Relaxed structures from a DFT study of C on Si's site next to C on Si's site in Si3N4 (P63/m)

They can include metastable forms, forms that only their symmetry keeps from distorting, and reference structures, such as a clean host or a free molecule. Many lattices were held, and may come from another functional. Learned potentials proposed many of the starting structures, and made any amorphous part.

A supercell with the defect (2 C, 48 N and 34 Si atoms, charge -4), relaxed in HSE06:
84
Lattice="3.8027 -6.5865 -5.8122 3.8027 6.5865 -5.8122 7.6055 0 5.8122" pbc="T T T"
N 6.234 -1.988 -9.463
N 10.037 -0.092 -9.543
N 6.565 2.191 -9.449
Si 5.412 -1.539 -8.002
N 5.268 0.205 -7.989
Si 7.375 2.709 -8.005
Si 7.848 -2.688 -6.535
N 6.188 -2.003 -6.55
C 11.125 -1.773 -6.544
C 10.206 -0.843 -6.532
N 9.456 0.074 -6.548
Si 5.204 1.142 -6.539
Si 9.75 1.737 -6.54
N 6.597 2.19 -6.531
N 11.59 -2.322 -5.32
N 5.162 -4.549 -5.104
Si 3.588 -3.895 -5.088
N 8.557 -2.279 -5.106
N 3.795 -2.186 -5.062
Si 5.416 -1.543 -5.095
Si 13.076 -1.501 -5.099
N 5.232 0.194 -5.09
N 12.862 0.225 -5.088
Si 7.386 2.723 -5.061
N 4.858 4.342 -5.061
N 9.005 2.137 -5.035
N 7.594 4.425 -5.043
Si 6.189 5.48 -4.987
Si 7.844 -2.643 -3.701
N 3.787 2.141 -3.698
Si 6.029 -5.072 -3.646
N 7.602 -4.361 -3.55
N 6.214 -1.956 -3.619
N 2.378 -0.237 -3.62
Si 5.178 1.146 -3.636
Si 12.751 1.149 -3.629
Si 9.84 1.475 -3.619
N 6.604 2.142 -3.633
N 11.418 2.233 -3.649
Si 4.05 3.886 -3.561
N 10.158 -0.115 -3.546
Si 10.046 -1.121 -2.276
N 5.188 -4.437 -2.22
Si 11.201 -3.908 -2.197
N 3.782 -2.169 -2.151
N 11.419 -2.208 -2.224
N 8.624 -2.145 -2.189
Si 5.387 -1.529 -2.185
Si 2.4 -1.154 -2.159
N 5.207 0.195 -2.181
N 8.984 1.951 -2.168
Si 7.396 2.637 -2.165
N 4.774 4.24 -2.162
Si 9.27 5.102 -2.16
N 7.767 4.301 -1.98
Si 7.837 -2.644 -0.755
Si 8.984 -5.422 -0.727
N 7.605 -4.37 -0.712
N 10.377 -4.383 -0.734
N 6.226 -1.967 -0.718
N 2.312 -0.239 -0.73
N 10.03 -0.241 -0.718
Si 5.148 1.15 -0.724
Si 2.192 1.488 -0.707
Si 9.826 1.469 -0.745
N 3.761 2.118 -0.713
N 6.595 2.101 -0.732
N 11.418 2.176 -0.748
Si 11.672 3.894 -0.703
N 10.177 4.728 -0.73
N 8.622 -2.16 0.717
Si 5.381 -1.511 0.743
Si 10.031 -1.154 0.723
N 5.239 0.208 0.73
N 8.974 1.865 0.725
Si 7.395 2.611 0.711
Si 7.827 -2.669 2.172
N 6.263 -1.927 2.182
Si 5.134 1.172 2.18
Si 9.817 1.486 2.178
N 6.597 2.147 2.176
N 8.651 -2.22 3.623
N 5.25 0.229 3.636
N 8.968 1.939 3.625

A supercell with the defect (2 C, 48 N and 34 Si atoms, charge -4), relaxed in PBEsol:
84
Lattice="3.8027 -6.5865 -5.8122 3.8027 6.5865 -5.8122 7.6055 0 5.8122" pbc="T T T"
N 6.254 -2.002 -9.458
N 10.047 -0.094 -9.508
N 6.55 2.188 -9.447
Si 5.427 -1.553 -8
N 5.273 0.19 -7.988
Si 7.36 2.713 -8.006
Si 7.886 -2.692 -6.537
N 6.221 -2.014 -6.549
C 11.119 -1.744 -6.54
C 10.152 -0.846 -6.525
N 9.393 0.081 -6.55
Si 5.194 1.131 -6.54
Si 9.738 1.743 -6.542
N 6.586 2.187 -6.532
N 11.571 -2.302 -5.312
N 5.159 -4.539 -5.099
Si 3.575 -3.894 -5.084
N 8.625 -2.285 -5.108
N 3.803 -2.185 -5.062
Si 5.43 -1.558 -5.097
Si 13.081 -1.514 -5.096
N 5.229 0.179 -5.093
N 12.873 0.212 -5.085
Si 7.371 2.726 -5.063
N 4.878 4.339 -5.061
N 9.001 2.159 -5.034
N 7.594 4.428 -5.041
Si 6.199 5.493 -4.978
Si 7.876 -2.644 -3.706
N 3.79 2.144 -3.7
Si 6.026 -5.062 -3.642
N 7.605 -4.358 -3.553
N 6.242 -1.959 -3.624
N 2.381 -0.222 -3.621
N 10.171 -0.115 -3.577
Si 5.171 1.131 -3.638
Si 12.738 1.134 -3.628
Si 9.832 1.485 -3.624
N 6.595 2.132 -3.638
N 11.415 2.232 -3.65
Si 4.077 3.883 -3.561
Si 10.06 -1.107 -2.283
N 5.184 -4.414 -2.225
Si 11.188 -3.906 -2.194
N 3.787 -2.165 -2.151
N 11.426 -2.205 -2.222
N 8.646 -2.147 -2.191
Si 5.402 -1.547 -2.187
Si 2.411 -1.138 -2.157
N 5.206 0.18 -2.183
N 8.969 1.966 -2.176
Si 7.37 2.652 -2.169
N 4.836 4.235 -2.164
Si 9.271 5.091 -2.159
N 7.746 4.32 -1.98
Si 7.856 -2.657 -0.758
N 11.416 2.177 -0.751
Si 8.979 -5.439 -0.726
N 7.603 -4.384 -0.713
N 10.364 -4.381 -0.73
N 6.242 -1.98 -0.719
N 2.314 -0.226 -0.721
N 10.037 -0.227 -0.725
Si 5.146 1.136 -0.726
Si 2.19 1.503 -0.705
Si 9.814 1.488 -0.748
N 3.768 2.125 -0.714
N 6.587 2.098 -0.732
Si 11.687 3.892 -0.705
N 10.182 4.716 -0.728
N 8.639 -2.161 0.715
Si 5.392 -1.529 0.742
Si 10.043 -1.141 0.72
N 5.241 0.193 0.727
N 8.96 1.884 0.724
Si 7.37 2.627 0.715
Si 7.844 -2.669 2.172
N 6.274 -1.933 2.184
Si 5.125 1.157 2.178
Si 9.81 1.504 2.176
N 6.586 2.142 2.181
N 8.669 -2.219 3.623
N 5.256 0.218 3.635
N 8.963 1.95 3.628

A supercell with the defect (2 C, 48 N and 34 Si atoms, charge -4), relaxed in RPBE:
84
Lattice="3.8027 -6.5865 -5.8122 3.8027 6.5865 -5.8122 7.6055 0 5.8122" pbc="T T T"
N 6.256 -1.996 -9.457
N 10.026 -0.107 -9.492
N 6.558 2.187 -9.446
Si 5.427 -1.55 -8
N 5.277 0.193 -7.988
Si 7.365 2.714 -8.005
Si 7.885 -2.691 -6.537
N 6.221 -2.009 -6.549
C 11.119 -1.73 -6.54
C 10.147 -0.839 -6.527
N 9.363 0.071 -6.549
Si 5.199 1.134 -6.54
Si 9.734 1.733 -6.541
N 6.592 2.185 -6.531
N 11.57 -2.295 -5.304
N 5.159 -4.546 -5.1
Si 3.579 -3.895 -5.085
N 8.625 -2.284 -5.108
N 3.804 -2.184 -5.064
Si 5.432 -1.554 -5.097
Si 13.084 -1.51 -5.095
N 5.235 0.183 -5.093
N 12.88 0.215 -5.083
Si 7.375 2.727 -5.062
N 4.876 4.338 -5.059
N 9.003 2.157 -5.033
N 7.595 4.431 -5.037
Si 6.194 5.493 -4.973
Si 7.872 -2.646 -3.709
N 3.789 2.143 -3.698
Si 6.025 -5.073 -3.642
N 7.603 -4.364 -3.556
N 6.243 -1.954 -3.625
N 2.374 -0.225 -3.622
N 10.149 -0.128 -3.592
Si 5.174 1.134 -3.638
Si 12.747 1.138 -3.627
Si 9.83 1.476 -3.624
N 6.599 2.132 -3.636
N 11.416 2.227 -3.647
Si 4.075 3.885 -3.557
Si 10.052 -1.109 -2.288
N 5.187 -4.418 -2.225
Si 11.19 -3.904 -2.194
N 3.788 -2.163 -2.15
N 8.641 -2.151 -2.193
N 11.425 -2.203 -2.225
Si 5.404 -1.542 -2.187
Si 2.408 -1.139 -2.156
N 5.211 0.183 -2.183
N 8.971 1.963 -2.175
Si 7.374 2.653 -2.168
N 4.837 4.239 -2.163
Si 9.274 5.094 -2.159
N 7.746 4.326 -1.988
Si 7.852 -2.661 -0.759
Si 8.982 -5.439 -0.726
N 7.6 -4.393 -0.713
N 10.367 -4.382 -0.731
N 6.244 -1.974 -0.719
N 2.307 -0.229 -0.719
N 10.03 -0.229 -0.728
Si 5.148 1.138 -0.726
Si 2.19 1.5 -0.706
Si 9.814 1.485 -0.747
N 3.767 2.123 -0.716
N 6.591 2.095 -0.732
N 11.416 2.176 -0.749
Si 11.687 3.892 -0.703
N 10.187 4.723 -0.728
N 8.636 -2.165 0.713
Si 5.393 -1.526 0.743
Si 10.039 -1.144 0.717
N 5.245 0.195 0.728
N 8.96 1.882 0.724
Si 7.373 2.63 0.713
Si 7.842 -2.672 2.172
N 6.277 -1.929 2.184
Si 5.131 1.16 2.177
Si 9.809 1.501 2.176
N 6.59 2.144 2.179
N 8.667 -2.221 3.623
N 5.263 0.221 3.633
N 8.961 1.946 3.628

A supercell with the defect (2 C, 48 N and 34 Si atoms, charge -4), relaxed in r2SCAN:
84
Lattice="3.8027 -6.5865 -5.8122 3.8027 6.5865 -5.8122 7.6055 0 5.8122" pbc="T T T"
N 6.237 -1.987 -9.46
N 10.025 -0.099 -9.534
N 6.568 2.193 -9.447
Si 5.413 -1.537 -8.001
N 5.269 0.206 -7.989
Si 7.378 2.71 -8.004
Si 7.851 -2.686 -6.536
N 6.191 -2.002 -6.549
C 11.122 -1.766 -6.544
C 10.194 -0.846 -6.532
N 9.435 0.07 -6.547
Si 5.206 1.143 -6.539
Si 9.748 1.729 -6.54
N 6.598 2.192 -6.53
N 11.588 -2.317 -5.314
N 5.164 -4.549 -5.104
Si 3.59 -3.895 -5.088
N 8.566 -2.285 -5.105
N 3.796 -2.185 -5.064
Si 5.417 -1.541 -5.095
Si 13.077 -1.5 -5.097
N 5.234 0.195 -5.091
N 12.865 0.224 -5.087
Si 7.388 2.723 -5.06
N 4.859 4.338 -5.062
N 9.007 2.14 -5.035
N 7.594 4.426 -5.042
Si 6.186 5.478 -4.984
Si 7.844 -2.645 -3.702
N 3.787 2.142 -3.695
Si 6.027 -5.076 -3.644
N 7.601 -4.365 -3.553
N 6.215 -1.955 -3.619
N 2.377 -0.237 -3.621
N 10.142 -0.122 -3.557
Si 5.18 1.147 -3.636
Si 12.757 1.151 -3.629
Si 9.838 1.471 -3.622
N 6.606 2.142 -3.632
N 11.419 2.229 -3.647
Si 4.052 3.888 -3.56
Si 10.042 -1.123 -2.281
N 5.188 -4.437 -2.218
Si 11.202 -3.907 -2.196
N 3.784 -2.167 -2.152
N 11.419 -2.207 -2.226
N 8.624 -2.149 -2.19
Si 5.389 -1.526 -2.185
Si 2.399 -1.154 -2.159
N 5.209 0.197 -2.182
N 8.986 1.953 -2.169
Si 7.397 2.638 -2.166
N 4.781 4.239 -2.162
Si 9.271 5.103 -2.162
N 7.766 4.305 -1.985
Si 7.835 -2.646 -0.756
Si 8.984 -5.422 -0.727
N 7.603 -4.375 -0.712
N 10.376 -4.382 -0.732
N 6.228 -1.963 -0.718
N 2.31 -0.239 -0.728
N 10.029 -0.241 -0.72
Si 5.15 1.152 -0.724
Si 2.193 1.488 -0.707
Si 9.825 1.47 -0.744
N 3.763 2.119 -0.714
N 6.598 2.101 -0.731
N 11.418 2.176 -0.746
Si 11.671 3.894 -0.704
N 10.176 4.728 -0.73
N 8.622 -2.163 0.716
Si 5.382 -1.508 0.743
Si 10.03 -1.155 0.72
N 5.239 0.209 0.731
N 8.973 1.868 0.726
Si 7.394 2.613 0.713
Si 7.828 -2.672 2.172
N 6.265 -1.926 2.181
Si 5.136 1.173 2.181
Si 9.817 1.486 2.178
N 6.598 2.147 2.178
N 8.652 -2.222 3.622
N 5.251 0.229 3.636
N 8.968 1.94 3.626
